Relaxed surfaces of Pd9Si2 (Pnma)

Miller indices refer to the conventional cell with roughly a = 9.1 Å, b = 7.5 Å, c = 9.5 Å. A slab's termination, or an adsorbate's site, needn't be the most stable one. Unless it was free, the lattice is the bulk crystal's, which may come from another functional.

A (100) slab (72 Pd and 16 Si atoms), relaxed in r2SCAN:
88
Lattice="7.4644 0 0 0 9.4555 0 0 0 32.0032" pbc="T T F"
Si 1.866 7.754 7.473
Pd 0.389 5.911 7.591
Pd 3.343 5.911 7.591
Pd 1.866 0.641 7.813
Pd 4.147 8.595 8.108
Pd 7.049 8.595 8.108
Si 5.598 6.746 8.166
Pd 0.503 3.04 8.268
Pd 3.229 3.04 8.268
Pd 5.598 4.458 8.565
Pd 5.598 1.646 8.82
Pd 1.866 5.055 9.743
Pd 1.866 7.996 9.793
Pd 0.427 0.901 10.182
Pd 3.305 0.901 10.182
Pd 4.217 6.418 10.157
Pd 6.98 6.418 10.157
Si 1.866 2.757 10.276
Pd 5.598 8.809 10.498
Pd 4.187 3.563 10.823
Pd 7.009 3.563 10.823
Si 5.598 1.666 11.223
Si 1.866 6.414 11.73
Pd 0.408 8.301 12.104
Pd 3.324 8.301 12.104
Pd 1.866 4.062 12.356
Si 5.598 7.434 12.524
Pd 4.16 5.592 12.731
Pd 7.037 5.592 12.731
Pd 0.49 1.702 12.792
Pd 3.242 1.702 12.792
Pd 5.598 0.27 13.173
Pd 5.598 3.156 13.269
Pd 1.866 6.247 14.213
Pd 1.866 9.143 14.269
Pd 4.229 7.72 14.661
Pd 6.967 7.72 14.661
Pd 0.428 3.824 14.756
Pd 3.304 3.824 14.756
Si 1.866 1.979 14.874
Pd 5.598 5.35 15.108
Pd 4.171 1.141 15.37
Pd 7.025 1.141 15.37
Si 5.598 3.021 15.782
Si 1.866 7.749 16.221
Pd 0.439 5.869 16.634
Pd 3.293 5.869 16.634
Pd 1.866 0.622 16.896
Si 5.598 6.706 17.129
Pd 4.161 8.552 17.247
Pd 7.036 8.552 17.247
Pd 0.497 2.992 17.342
Pd 3.235 2.992 17.342
Pd 5.598 4.415 17.735
Pd 5.598 1.52 17.79
Pd 1.866 7.884 18.734
Pd 1.866 4.998 18.83
Pd 4.222 6.43 19.212
Pd 6.974 6.43 19.212
Pd 0.428 0.864 19.272
Pd 3.305 0.864 19.272
Si 1.866 2.707 19.479
Pd 5.598 8.79 19.648
Pd 4.14 3.573 19.899
Pd 7.056 3.573 19.899
Si 5.598 1.686 20.273
Si 1.866 6.394 20.78
Pd 0.455 8.291 21.18
Pd 3.277 8.291 21.18
Pd 1.866 4.081 21.505
Si 5.598 7.485 21.727
Pd 0.485 1.69 21.846
Pd 3.247 1.69 21.846
Pd 4.159 5.629 21.822
Pd 7.037 5.629 21.822
Pd 5.598 3.268 22.211
Pd 5.598 0.327 22.26
Pd 1.866 6.374 23.184
Pd 1.866 9.186 23.438
Pd 4.235 7.768 23.735
Pd 6.961 7.768 23.735
Si 1.866 2.018 23.837
Pd 0.415 3.867 23.895
Pd 3.317 3.867 23.895
Pd 5.598 5.368 24.191
Pd 4.121 1.183 24.412
Pd 7.076 1.183 24.412
Si 5.598 3.026 24.53

A (100) slab (72 Pd and 16 Si atoms), relaxed in r2SCAN:
88
Lattice="7.4644 0 0 0 9.4555 0 0 0 31.5126" pbc="T T F"
Pd 1.866 6.332 7.29
Pd 1.866 9.254 7.319
Pd 0.415 3.873 7.698
Pd 3.317 3.873 7.698
Pd 4.226 7.799 7.686
Pd 6.971 7.799 7.686
Pd 5.598 5.401 7.945
Si 1.866 2.113 8.185
Pd 4.152 1.162 8.302
Pd 7.045 1.162 8.302
Si 5.598 3.053 8.645
Si 1.866 7.762 9.165
Pd 0.41 5.883 9.578
Pd 3.322 5.883 9.578
Pd 1.866 0.595 9.966
Si 5.598 6.734 9.955
Pd 4.172 8.576 10.233
Pd 7.025 8.576 10.233
Pd 0.496 3.007 10.276
Pd 3.237 3.007 10.276
Pd 5.598 4.432 10.627
Pd 5.598 1.565 10.721
Pd 1.866 7.875 11.697
Pd 1.866 5.016 11.752
Pd 4.239 6.427 12.136
Pd 6.958 6.427 12.136
Pd 0.409 0.903 12.257
Pd 3.323 0.903 12.257
Si 1.866 2.731 12.389
Pd 5.598 8.82 12.58
Pd 4.174 3.582 12.858
Pd 7.023 3.582 12.858
Si 5.598 1.697 13.264
Si 1.866 6.407 13.704
Pd 0.44 8.295 14.101
Pd 3.293 8.295 14.101
Pd 1.866 4.084 14.399
Si 5.598 7.457 14.571
Pd 4.158 5.616 14.734
Pd 7.039 5.616 14.734
Pd 0.491 1.72 14.844
Pd 3.241 1.72 14.844
Pd 5.598 0.295 15.215
Pd 5.598 3.18 15.287
Pd 1.866 6.275 16.225
Pd 1.866 9.161 16.298
Pd 4.223 7.735 16.669
Pd 6.973 7.735 16.669
Pd 0.425 3.84 16.779
Pd 3.307 3.84 16.779
Si 1.866 1.999 16.942
Pd 5.598 5.372 17.114
Pd 4.172 1.161 17.412
Pd 7.025 1.161 17.412
Si 5.598 3.049 17.809
Si 1.866 7.759 18.249
Pd 0.442 5.874 18.655
Pd 3.29 5.874 18.655
Pd 1.866 0.636 18.933
Si 5.598 6.724 19.123
Pd 4.141 8.553 19.255
Pd 7.056 8.553 19.255
Pd 0.507 3.028 19.377
Pd 3.225 3.028 19.377
Pd 5.598 1.58 19.816
Pd 5.598 4.439 19.76
Pd 1.866 7.89 20.792
Pd 1.866 5.023 20.885
Pd 4.228 6.448 21.237
Pd 6.969 6.448 21.237
Pd 0.44 0.879 21.28
Pd 3.293 0.879 21.28
Pd 5.598 8.86 21.546
Si 1.866 2.722 21.557
Pd 4.142 3.573 21.934
Pd 7.054 3.573 21.934
Si 5.598 1.693 22.347
Si 1.866 6.402 22.868
Pd 0.419 8.294 23.21
Pd 3.313 8.294 23.21
Si 5.598 7.342 23.328
Pd 1.866 4.055 23.567
Pd 0.493 1.656 23.827
Pd 3.239 1.656 23.827
Pd 4.147 5.582 23.814
Pd 7.05 5.582 23.814
Pd 5.598 0.202 24.194
Pd 5.598 3.123 24.222

A (001) slab (72 Pd and 16 Si atoms), relaxed in r2SCAN:
88
Lattice="7.4644 0 0 0 9.0727 0 0 0 32.6115" pbc="T T F"
Pd 5.598 8.26 7.234
Pd 1.866 3.033 7.633
Pd 0.36 5.475 7.773
Pd 3.372 5.475 7.773
Pd 4.199 1.546 8.069
Pd 6.998 1.546 8.069
Pd 5.598 3.986 8.405
Si 5.598 6.424 8.562
Pd 0.499 8.083 8.574
Pd 3.233 8.083 8.574
Si 1.866 0.972 8.726
Si 1.866 5.674 9.541
Si 5.598 2.02 9.92
Pd 0.475 3.579 9.897
Pd 3.257 3.579 9.897
Pd 5.598 8.584 10.025
Pd 4.172 6.161 10.453
Pd 7.025 6.161 10.453
Pd 0.465 0.984 10.676
Pd 3.267 0.984 10.676
Pd 1.866 7.671 10.947
Pd 5.598 3.963 11.317
Pd 1.866 5.04 11.858
Pd 5.598 1.316 12.212
Pd 4.16 8.027 12.462
Pd 7.037 8.027 12.462
Pd 0.437 2.848 12.73
Pd 3.295 2.848 12.73
Pd 1.866 0.429 13.126
Pd 4.223 5.432 13.296
Pd 6.973 5.432 13.296
Si 1.866 6.983 13.264
Si 5.598 3.309 13.587
Si 5.598 7.904 14.309
Pd 4.224 0.917 14.595
Pd 6.972 0.917 14.595
Si 1.866 2.466 14.616
Pd 1.866 4.977 14.755
Pd 0.44 7.41 15.136
Pd 3.292 7.41 15.136
Pd 4.16 3.512 15.422
Pd 7.037 3.512 15.422
Pd 5.598 5.895 15.664
Pd 1.866 0.532 16.011
Pd 5.598 8.541 16.6
Pd 1.866 3.178 16.948
Pd 0.428 5.56 17.189
Pd 3.304 5.56 17.189
Pd 4.172 1.662 17.476
Pd 7.024 1.662 17.476
Pd 5.598 4.095 17.857
Si 5.598 6.607 17.996
Pd 0.492 8.155 18.017
Pd 3.24 8.155 18.017
Si 1.866 1.169 18.302
Si 1.866 5.764 19.024
Si 5.598 2.09 19.348
Pd 0.491 3.64 19.316
Pd 3.241 3.64 19.316
Pd 5.598 8.643 19.486
Pd 4.169 6.224 19.881
Pd 7.027 6.224 19.881
Pd 0.427 1.045 20.15
Pd 3.305 1.045 20.15
Pd 1.866 7.757 20.399
Pd 5.598 4.033 20.754
Pd 1.866 5.109 21.295
Pd 5.598 1.402 21.664
Pd 4.198 8.089 21.935
Pd 6.999 8.089 21.935
Pd 0.44 2.911 22.159
Pd 3.293 2.911 22.159
Pd 1.866 0.488 22.586
Pd 4.208 5.494 22.714
Pd 6.989 5.494 22.714
Si 1.866 7.053 22.691
Si 5.598 3.398 23.071
Si 5.598 8.101 23.886
Pd 4.231 0.99 24.037
Pd 6.966 0.99 24.037
Si 1.866 2.649 24.049
Pd 1.866 5.087 24.207
Pd 0.466 7.527 24.543
Pd 3.266 7.527 24.543
Pd 4.092 3.597 24.839
Pd 7.104 3.597 24.839
Pd 5.598 6.04 24.979
Pd 1.866 0.813 25.378

A (010) slab (72 Pd and 16 Si atoms), relaxed in r2SCAN:
88
Lattice="9.0727 0 0 0 9.4555 0 0 0 28.3525" pbc="T T F"
Pd 7.907 0.846 7.302
Pd 5.284 1.751 7.266
Pd 0.748 2.977 7.266
Pd 3.371 3.882 7.302
Pd 1.608 5.965 7.351
Pd 6.144 8.218 7.351
Pd 1.326 0.578 8.461
Pd 5.862 4.149 8.461
Pd 4.109 6.313 8.508
Pd 8.645 7.87 8.508
Si 3.242 1.974 8.551
Si 7.778 2.754 8.551
Pd 8.499 5.031 8.568
Pd 3.963 9.152 8.568
Si 6.594 6.417 8.742
Si 2.058 7.766 8.742
Pd 5.473 1.738 9.944
Pd 0.936 2.99 9.944
Pd 8.09 0.921 10.045
Pd 3.554 3.807 10.045
Pd 1.659 5.816 10.071
Pd 6.195 8.367 10.071
Pd 2.862 1.102 10.835
Pd 7.398 3.626 10.835
Pd 5.52 5.637 10.861
Pd 8.128 6.449 10.927
Pd 3.591 7.734 10.927
Pd 0.984 8.546 10.861
Si 7.006 1.699 12.21
Si 2.469 3.029 12.21
Pd 5.066 0.298 12.309
Pd 0.455 1.554 12.328
Pd 4.991 3.174 12.328
Pd 0.529 4.43 12.309
Pd 3.179 5.356 12.344
Si 1.183 6.72 12.328
Si 5.72 7.464 12.328
Pd 7.715 8.827 12.344
Pd 2.878 1.196 13.706
Pd 7.414 3.532 13.706
Pd 5.566 5.605 13.731
Pd 8.163 6.427 13.67
Pd 3.627 7.756 13.67
Pd 1.03 8.578 13.731
Pd 8.043 0.878 14.622
Pd 3.506 3.85 14.622
Pd 1.659 5.923 14.647
Pd 6.195 8.26 14.647
Pd 5.446 1.699 14.682
Pd 0.91 3.028 14.682
Pd 1.357 0.628 16.008
Si 3.353 1.992 16.025
Si 7.889 2.736 16.025
Pd 5.894 4.099 16.008
Pd 8.543 5.026 16.044
Pd 4.082 6.282 16.025
Pd 8.618 7.902 16.025
Pd 4.007 9.157 16.044
Si 6.603 6.426 16.142
Si 2.067 7.757 16.142
Pd 5.481 1.721 17.425
Pd 0.945 3.006 17.425
Pd 8.089 0.909 17.491
Pd 3.552 3.818 17.491
Pd 1.674 5.83 17.517
Pd 6.211 8.353 17.517
Pd 2.877 1.089 18.281
Pd 7.414 3.639 18.281
Pd 5.519 5.649 18.308
Pd 0.983 8.535 18.308
Pd 8.136 6.465 18.409
Pd 3.6 7.718 18.409
Si 7.015 1.689 19.61
Si 2.479 3.039 19.61
Pd 5.11 0.303 19.784
Pd 0.427 1.585 19.845
Pd 4.964 3.143 19.845
Pd 0.574 4.425 19.784
Si 1.295 6.701 19.802
Si 5.831 7.482 19.802
Pd 3.211 5.306 19.892
Pd 7.747 8.877 19.892
Pd 2.928 1.237 21.002
Pd 7.465 3.491 21.002
Pd 5.702 5.573 21.05
Pd 8.325 6.479 21.086
Pd 3.789 7.705 21.086
Pd 1.165 8.61 21.05

A (101) slab (72 Pd and 16 Si atoms), relaxed in r2SCAN with the first 34 atoms held:
88
Lattice="7.4644 0 0 0 13.1042 0 0 0 26.1456" pbc="T T F"
Si 5.598 0.479 11.216
Pd 5.598 9.801 11.25
Pd 4.225 5.284 11.318
Pd 6.972 5.284 11.318
Si 1.866 12.218 11.301
Pd 0.439 7.978 11.446
Pd 3.293 7.978 11.446
Pd 5.598 2.831 11.651
Pd 1.866 3.992 12.024
Pd 4.171 11.949 12.228
Pd 7.026 11.949 12.228
Pd 0.493 1.539 12.357
Pd 3.239 1.539 12.357
Si 5.598 7.708 12.374
Pd 1.866 10.126 12.425
Si 1.866 6.344 12.459
Pd 5.598 0.804 13.707
Pd 4.225 9.367 13.686
Pd 6.972 9.367 13.686
Pd 1.866 12.629 13.688
Pd 4.171 3.72 13.838
Pd 7.026 3.72 13.838
Pd 4.16 6.484 13.759
Pd 7.036 6.484 13.759
Si 1.866 2.782 14.068
Pd 1.866 7.988 14.366
Pd 1.866 5.15 14.577
Si 1.866 10.464 14.793
Pd 4.16 11.757 14.987
Pd 7.036 11.757 14.987
Pd 0.428 1.347 15.234
Pd 3.304 1.347 15.234
Si 5.598 2.641 15.428
Pd 5.598 7.954 15.644
Pd 1.866 6.087 7.157
Pd 4.201 0.233 7.28
Pd 6.996 0.233 7.28
Pd 4.123 3.044 7.261
Pd 7.073 3.044 7.261
Pd 5.598 7.827 7.271
Pd 4.139 10.499 7.329
Pd 7.058 10.499 7.329
Pd 1.866 1.666 7.836
Pd 1.866 12.068 7.877
Si 1.866 9.808 8.04
Si 1.866 4.022 8.119
Pd 4.214 5.503 8.384
Pd 6.983 5.503 8.384
Pd 0.481 8.066 8.631
Pd 3.251 8.066 8.631
Si 5.598 9.481 8.904
Pd 5.598 1.679 9.116
Pd 5.598 11.947 9.299
Si 5.598 4.037 9.576
Pd 0.426 0.322 9.907
Pd 3.306 0.322 9.907
Pd 0.444 3.13 9.86
Pd 3.288 3.13 9.86
Pd 1.866 5.944 9.95
Pd 5.598 7.31 9.991
Pd 0.495 10.542 9.973
Pd 3.237 10.542 9.973
Pd 5.598 5.108 15.927
Si 5.598 10.372 16.23
Pd 5.598 0.451 16.422
Pd 0.463 6.605 16.411
Pd 3.269 6.605 16.411
Pd 0.414 9.441 16.427
Pd 3.318 9.441 16.427
Pd 1.866 12.34 16.441
Pd 0.472 3.703 16.502
Pd 3.26 3.703 16.502
Si 5.598 6.922 17.807
Pd 5.598 2.86 17.861
Pd 4.198 11.726 18.041
Pd 6.998 11.726 18.041
Pd 0.423 1.249 18.107
Pd 3.309 1.249 18.107
Si 1.866 5.902 18.246
Pd 5.598 9.26 18.292
Pd 4.213 5.178 18.613
Pd 6.983 5.178 18.613
Pd 1.866 10.266 18.644
Si 5.598 0.543 18.704
Si 1.866 12.568 18.727
Pd 1.866 3.633 18.821
Pd 0.479 7.84 18.783
Pd 3.253 7.84 18.783

A (011) slab (72 Pd and 16 Si atoms), relaxed in r2SCAN:
88
Lattice="9.0727 0 0 0 12.0467 0 0 0 25.2462" pbc="T T F"
Pd 1.567 2.196 7.224
Pd 2.969 8.219 7.224
Pd 8.887 4.521 7.418
Pd 4.722 10.544 7.418
Si 2.164 4.389 7.633
Si 2.372 10.412 7.633
Pd 5.587 1.167 7.747
Pd 8.022 7.191 7.747
Pd 4.157 5.575 7.91
Pd 0.379 11.598 7.91
Pd 8.107 2.001 8.183
Pd 5.502 8.024 8.183
Pd 3.069 0.353 8.61
Pd 1.468 6.376 8.61
Pd 6.305 3.996 8.668
Pd 7.304 10.02 8.668
Pd 3.745 3.02 8.86
Pd 0.792 9.044 8.86
Si 0.982 1.269 9.44
Si 3.555 7.292 9.44
Pd 1.14 3.607 9.668
Pd 3.396 9.63 9.668
Si 5.828 1.888 9.893
Si 7.781 7.912 9.893
Pd 8.185 5.557 9.954
Pd 5.424 11.58 9.954
Pd 8.027 0.221 10.304
Pd 5.582 6.244 10.304
Pd 7.778 2.956 10.786
Pd 2.965 5.291 10.759
Pd 5.831 8.979 10.786
Pd 1.572 11.315 10.759
Pd 3.61 1.346 11.119
Pd 0.927 7.369 11.119
Pd 5.127 3.677 11.32
Pd 8.482 9.701 11.32
Pd 1.016 1.821 11.758
Pd 3.52 7.844 11.758
Pd 0.528 4.723 12.169
Si 7.07 4.797 12.193
Pd 4.008 10.746 12.169
Si 6.539 10.82 12.193
Pd 6.16 1.14 12.263
Pd 7.449 7.164 12.263
Pd 2.913 3.485 12.983
Pd 1.623 9.508 12.983
Si 2.534 5.852 13.053
Pd 5.065 5.925 13.077
Si 2.002 11.875 13.053
Pd 8.544 11.949 13.077
Pd 8.057 2.804 13.488
Pd 5.552 8.828 13.488
Pd 3.945 0.948 13.927
Pd 0.591 6.971 13.927
Pd 5.463 3.279 14.127
Pd 8.146 9.303 14.127
Pd 1.295 1.669 14.461
Pd 7.501 5.357 14.488
Pd 3.241 7.692 14.461
Pd 6.108 11.381 14.488
Pd 1.046 4.404 14.942
Pd 3.491 10.428 14.942
Pd 3.648 5.092 15.292
Pd 0.888 11.115 15.292
Si 3.244 2.737 15.353
Si 1.292 8.76 15.353
Pd 7.932 1.018 15.579
Pd 5.677 7.041 15.579
Si 8.091 3.356 15.806
Si 5.518 9.38 15.806
Pd 5.328 1.605 16.386
Pd 8.281 7.628 16.386
Pd 2.768 0.629 16.579
Pd 6.004 4.272 16.637
Pd 1.768 6.652 16.579
Pd 7.605 10.295 16.637
Pd 0.965 2.624 17.063
Pd 3.571 8.647 17.063
Pd 8.694 5.074 17.336
Pd 4.915 11.097 17.336
Pd 3.485 3.458 17.499
Pd 1.051 9.481 17.499
Si 6.908 0.236 17.613
Si 6.7 6.259 17.613
Pd 0.186 0.104 17.829
Pd 4.35 6.127 17.829
Pd 7.505 2.43 18.022
Pd 6.104 8.453 18.022
